Relaxed structures: amorphous B50Si50 oxynitride with 5% N

A learned potential made each cell by melting and quenching, and DFT then relaxed it at 0 K.

A cell of the glass, with its volume free (B19N3O60Si18), relaxed in r2SCAN+rVV10:
100
Lattice="11.3936 0 0 0 11.3936 0 0 0 11.3936" pbc="T T T"
B 0.881 9.625 0.156
B 10.549 6.495 0.43
O 7.349 7.325 0.435
O 4.217 4.606 0.521
O 4.718 2.311 0.637
B 8.464 1.309 0.709
O 2.115 9.465 0.719
O 3.352 7.176 0.841
O 5.619 0.116 1.005
B 3.929 3.372 1.03
O 11.171 9.56 0.961
O 7.719 2.39 1.222
B 5.369 1.41 1.343
O 4.583 9.402 1.429
Si 4.087 5.907 1.498
O 11.171 7.004 1.533
O 9.289 0.611 1.567
Si 3.162 8.613 1.578
B 4.762 10.695 1.736
O 2.969 3.14 1.99
O 5.52 6.364 2.049
Si 6.991 6.999 1.96
Si 10.83 8.495 2.135
O 9.252 8.614 2.415
O 7.994 5.866 2.58
O 5.801 1.778 2.739
O 3.203 5.375 2.743
Si 7.352 2.472 2.81
O 4.076 11.323 2.762
B 9.208 0.61 2.941
B 2.608 4.143 2.875
O 7.033 8.276 2.985
O 2.787 8.425 3.142
B 8.256 8.794 3.32
O 0.236 8.637 3.52
O 8.342 1.48 3.59
O 7.254 3.859 3.555
B 7.746 5.14 3.711
O 9.881 11.12 3.71
Si 4.862 0.794 3.921
O 1.737 4.001 3.911
Si 1.614 8.158 4.249
O 6.045 11.103 4.406
O 8.425 9.446 4.512
O 1.509 6.593 4.616
B 9.276 10.491 4.794
O 7.922 5.664 4.947
N 4.174 1.735 5.005
Si 1.969 5.121 5.096
B 5.844 10.06 5.191
O 3.514 4.987 5.533
O 1.704 8.982 5.625
N 5.603 9.099 5.968
O 2.811 11.018 5.984
O 4.275 7.125 6.074
O 9.465 10.912 6.06
O 10.073 4.899 6.185
Si 3.633 0.994 6.367
Si 8.6 5.51 6.412
B 4.153 5.804 6.395
B 1.983 10.05 6.431
O 1.199 4.776 6.463
B 5.309 7.896 6.59
Si 11.235 4.411 7.199
O 8.654 6.937 7.173
O 2.675 1.916 7.332
O 7.814 4.439 7.337
O 4.849 0.521 7.403
O 11.197 2.823 7.553
O 4.692 5.299 7.553
O 7.856 9.429 7.609
Si 8.997 10.555 7.585
N 6.056 7.32 7.721
O 1.432 10.113 7.692
Si 7.644 7.895 8.048
B 5.672 6.009 8.201
O 8.457 0.531 8.266
O 10.272 9.937 8.365
B 4.956 0.869 8.711
B 2.856 2.073 8.674
O 11.073 5.148 8.656
Si 0.338 10.463 8.813
Si 7.52 4.29 8.93
O 0.166 0.657 9.031
Si 0.294 2.241 9.001
O 7.242 2.738 9.203
O 6.333 5.349 9.229
O 3.97 1.613 9.335
O 6.057 0.49 9.447
Si 7.519 1.163 9.425
O 1.829 2.634 9.396
O 7.963 7.813 9.617
O 8.767 4.739 9.87
Si 10.369 4.545 10.002
O 10.73 2.961 10.111
O 0.796 9.823 10.214
O 8.313 0.919 10.829
B 8.313 7.436 10.86
O 9.629 7.239 11.146
O 10.906 5.265 11.349

A cell of the glass, with its volume free (B18N4O59Si19), relaxed in r2SCAN+rVV10:
100
Lattice="11.1532 0 0 0 11.1532 0 0 0 11.1532" pbc="T T T"
Si 7.434 1.155 0.109
Si 5.141 3.33 0.368
O 3.699 6.008 0.409
O 6.303 2.232 0.546
O 0.919 2.483 0.461
O 3.566 2.934 0.627
O 6.013 7.944 1.013
B 2.076 8.318 1.035
O 1.997 9.702 1.097
O 8.242 0.709 1.429
O 5.334 4.406 1.577
Si 0.312 2.043 1.904
Si 4.162 5.504 1.861
O 9.883 2.267 2.135
O 0.619 0.481 2.183
O 2.335 7.655 2.218
B 8.671 1.653 2.325
B 5.987 7.409 2.254
Si 1.849 10.63 2.457
O 2.766 5.061 2.558
O 4.928 6.649 2.697
O 3.144 0.348 2.932
O 1.064 2.981 2.964
O 7.038 7.579 3.102
O 7.814 1.982 3.334
O 8.043 4.539 3.395
Si 2.099 4.008 3.585
O 10.231 5.424 3.572
O 1.606 9.626 3.714
B 8.892 5.517 3.837
Si 2.079 8.079 3.772
O 3.396 3.197 4.074
B 3.561 0.686 4.198
Si 7.477 3.276 4.237
O 4.915 0.773 4.434
B 7.098 7.13 4.411
O 0.823 7.294 4.389
O 5.916 3.472 4.595
O 3.407 7.801 4.643
Si 0.14 5.886 4.73
O 1.321 4.779 4.789
N 8.368 6.512 4.761
Si 4.45 3.764 5.168
O 2.682 0.908 5.255
O 4.265 5.351 5.313
O 6.036 7.296 5.253
Si 4.477 6.938 5.518
B 5.476 0.374 5.62
O 8.162 3.066 5.705
B 9.09 6.549 6.006
O 10.392 6.07 6.074
O 6.43 1.114 6.225
O 4.952 10.372 6.158
O 3.93 2.969 6.49
Si 2.76 1.816 6.606
Si 7.436 2.188 6.882
O 1.272 2.342 6.955
O 8.44 6.978 7.103
O 4.135 7.266 7.056
B 4.698 10.084 7.467
O 8.563 1.322 7.625
B 3.281 8.088 7.731
O 3.554 9.411 7.835
O 3.302 0.926 7.87
O 6.664 3.183 7.898
B 0.496 2.787 7.997
B 8.533 7.784 8.179
O 0.492 4.127 8.307
O 2.154 7.588 8.303
O 9.541 8.682 8.27
O 6.234 5.764 8.384
O 5.591 10.407 8.441
O 10.811 1.967 8.7
Si 9.437 1.167 8.964
B 10.246 9.558 9.032
Si 6.474 4.306 9.064
B 6.416 6.909 9.122
O 7.542 7.709 9.119
B 3.29 1.316 9.182
O 0.05 6.549 9.31
O 9.783 10.797 9.294
O 2.455 2.351 9.528
Si 1.104 7.787 9.517
O 0.325 9.198 9.515
Si 0.367 5.012 9.647
O 5.415 7.319 9.945
O 5.192 3.859 9.984
Si 5.225 10.665 10.001
O 4.098 0.689 10.094
N 7.755 4.503 10.102
O 8.548 1.717 10.21
B 8.996 4.471 10.348
O 10.271 4.473 10.587
N 1.795 4.856 10.591
O 6.646 11.065 10.637
O 4.7 9.378 10.822
Si 2.219 3.177 10.921
N 1.873 7.468 11.016
B 5.377 8.194 10.99
B 2.436 6.089 11.067

A cell of the glass, with its volume free (B19N3O62Si19), relaxed in r2SCAN+rVV10:
103
Lattice="11.412 0 0 0 11.412 0 0 0 11.412" pbc="T T T"
B 9.303 9.157 0.014
Si 11.337 3.442 0.118
O 6.243 0.124 0.218
B 5.778 5.523 0.189
O 4.638 6.22 0.423
O 3.472 3.37 0.852
O 4.18 10.725 1.04
O 2.711 7.715 1.062
N 6.715 5.406 1.263
O 9.544 8.77 1.317
O 2.013 0.751 1.42
O 0.382 7.99 1.397
B 1.666 8.442 1.5
O 11.347 3.474 1.729
O 8.057 3.321 1.847
B 7.61 4.586 2.039
B 10.697 8.547 1.98
Si 2.9 10.93 1.987
O 1.893 9.669 2.051
B 3.322 3.343 2.214
B 6.742 6.137 2.516
B 8.361 2.285 2.598
B 0.756 3.051 2.761
O 2.109 3.322 2.82
O 4.503 3.368 2.932
O 5.951 7.112 2.961
O 8.617 1.279 3.23
O 7.776 5.416 3.167
O 10.748 8.923 3.323
O 3.408 11.185 3.508
O 0.148 2.403 3.773
B 10.966 10.085 3.88
B 4.924 3.159 4.211
O 5.124 9.236 4.189
O 1.493 6.522 4.334
Si 5.513 7.675 4.411
N 11.218 11.19 4.439
O 6.269 3.324 4.488
Si 3.798 10.08 4.602
O 4.151 6.926 4.912
O 2.596 9.026 4.862
Si 0.132 1.309 4.966
Si 2.627 7.427 5.142
O 4.066 2.786 5.215
O 6.722 7.477 5.445
O 1.605 1.309 5.681
Si 0.818 6.094 5.8
O 10.676 6.488 5.91
Si 6.79 3.644 6.019
O 4.203 10.818 6.018
O 10.52 1.843 6.112
B 7.33 6.45 6.115
O 0.971 4.516 6.166
O 6.711 5.239 6.208
O 8.246 3.079 6.362
B 4.448 2.543 6.525
O 1.945 7.043 6.588
B 5.322 10.495 6.632
O 8.487 6.691 6.765
O 8.394 0.481 6.874
B 9.812 6.875 6.904
Si 9.174 1.886 6.971
O 5.674 2.943 6.99
N 6.405 10.068 7.139
Si 2.018 1.561 7.206
O 3.602 1.9 7.361
B 1.096 4.122 7.477
O 1.235 2.83 7.849
Si 7.771 10.73 7.816
O 10.309 7.424 8.049
O 1.645 0.281 8.089
O 8.953 9.659 8.138
O 1.094 5.102 8.434
O 9.531 2.191 8.546
O 0.167 9.616 8.615
Si 10.173 8.844 8.794
O 2.818 9.51 9.006
Si 1.479 10.426 9.042
O 7.322 0.008 9.21
O 7.516 3.347 9.645
O 3.123 4.033 9.765
Si 1.877 5.069 9.849
B 3.908 9.51 9.835
Si 8.897 2.591 9.986
B 6.294 3.661 10.123
O 4.618 10.64 10.126
O 2.483 6.52 10.165
O 5.342 2.708 10.384
O 5.986 4.971 10.374
O 4.318 8.362 10.445
O 9.955 8.575 10.385
O 3.034 1.5 10.527
O 1.302 10.936 10.591
Si 3.771 2.924 10.738
Si 7.626 0.046 10.778
O 9.883 3.568 10.833
O 8.584 1.34 10.993
O 0.858 4.649 11.02
O 0.493 1.995 11.058
Si 1.689 0.953 11.243
Si 3.527 7.177 11.199
O 8.386 10.133 11.261
B 5.025 10.975 11.395

A cell of the glass, with its volume free (B19N3O62Si19), relaxed in r2SCAN+rVV10:
103
Lattice="11.537 0 0 0 11.537 0 0 0 11.537" pbc="T T T"
B 0.71 2.191 0.145
B 7.193 5.499 0.433
Si 2.733 0.411 0.548
B 4.891 4.413 0.564
B 9.641 6.257 0.637
O 3.66 8.293 0.559
O 11.245 1.625 0.899
O 6.097 4.903 0.988
O 11.12 10.417 1.05
B 8.255 10.689 1.107
N 8.32 5.924 1.209
O 8.991 0.287 1.341
B 0.873 10.071 1.338
O 3.707 1.319 1.462
O 3.939 4.219 1.53
O 1.255 8.787 1.514
O 1.777 11.083 1.515
Si 10.582 0.336 1.61
O 10.47 6.489 1.73
Si 2.746 8.218 1.885
O 8.261 9.588 1.935
O 2.443 6.762 2.565
Si 9.106 6.33 2.68
B 3.629 1.528 2.804
B 4.2 3.973 2.842
O 3.555 9.099 3.001
B 8.93 9.104 3.033
O 10.871 0.335 3.213
O 4.028 2.704 3.359
O 8.783 7.771 3.351
O 3.147 0.564 3.627
O 4.65 4.86 3.778
O 9.181 5.146 3.758
B 1.973 6.704 3.861
O 9.692 9.863 3.878
B 10.528 10.919 4.141
O 1.387 5.589 4.374
Si 3.368 8.833 4.591
O 2.109 7.802 4.696
O 6.45 3.852 4.889
B 5.138 4.18 4.9
Si 3.34 0.234 5.187
O 4.686 8.151 5.247
Si 9.381 4.862 5.34
O 3.049 10.19 5.386
O 11.095 11.02 5.376
O 4.862 0.599 5.575
O 10.92 4.454 5.632
B 7.26 3.17 5.763
O 8.55 3.58 5.873
Si 0.776 5.246 5.858
O 4.321 3.9 5.964
O 8.871 6.228 6.04
O 2.284 1.01 6.117
B 3.378 4.789 6.411
O 6.834 2.114 6.491
O 7.047 11.054 6.504
O 3.763 6.085 6.555
Si 4.844 7.285 6.608
Si 6.02 0.744 6.683
N 1.996 4.396 6.711
O 0.313 6.519 6.718
O 6.358 6.744 6.737
O 8.118 8.701 6.786
Si 10.981 10.509 6.907
Si 7.927 7.111 6.986
O 11.18 8.929 7.086
Si 8.036 10.184 7.435
O 9.506 10.863 7.47
Si 1.78 0.792 7.641
Si 0.526 7.745 7.715
O 2.091 8.146 7.674
O 0.626 11.219 7.757
O 4.45 8.184 7.908
O 5.396 0.729 8.171
O 1.166 2.182 8.151
Si 1.779 3.669 8.234
B 3.19 8.413 8.418
O 3.079 0.422 8.545
O 8.375 6.717 8.476
B 4.27 1.022 8.872
O 3.254 3.721 8.917
O 7.422 10.188 8.922
O 0.732 4.439 9.188
O 11.535 7.403 9.206
O 3.025 8.909 9.666
O 4.398 1.912 9.921
B 4.066 3.238 9.919
Si 8.349 6.807 10.066
B 11.229 6.634 10.288
Si 7.074 9.614 10.382
O 5.507 9.294 10.501
B 0.705 4.586 10.559
O 7.252 5.727 10.611
O 7.917 8.269 10.584
O 4.594 4.113 10.809
N 9.877 6.483 10.779
Si 3.965 9.348 10.895
O 0.635 5.882 10.986
O 1.79 1.446 11.246
O 3.583 10.893 11.221
O 0.65 3.528 11.416
O 7.485 10.677 11.523
